Relaxed structures: Ni3Al with Pt on 6 of 15 Ni sites and Sb on 2 of 5 Al sites

The cell and atoms relaxed within their starting symmetry. The learned potential PET-MAD chose the sites of any additives.

The crystal (Al3Ni9Pt6Sb2), relaxed in r2SCAN:
{"group": "P-1", "cell": {"a": 5.279, "b": 6.509, "c": 8.447, "alpha": 74.38, "beta": 71.88, "gamma": 89.8}, "sites": [["Al", "1h", 0.5, 0.5, 0.5], ["Al", "2i", 0.1013, 0.9032, 0.2996], ["Ni", "1d", 0.5, 0, 0], ["Ni", "2i", 0.0987, 0.3978, 0.797], ["Ni", "2i", 0.2011, 0.2936, 0.1024], ["Ni", "2i", 0.3026, 0.1995, 0.3988], ["Ni", "2i", 0.3964, 0.1068, 0.6948], ["Pt", "1a", 0, 0, 0], ["Pt", "1g", 0, 0.5, 0.5], ["Pt", "2i", 0.198, 0.813, 0.5944], ["Pt", "2i", 0.4062, 0.6106, 0.2032], ["Sb", "2i", 0.3023, 0.7005, 0.8966]]}
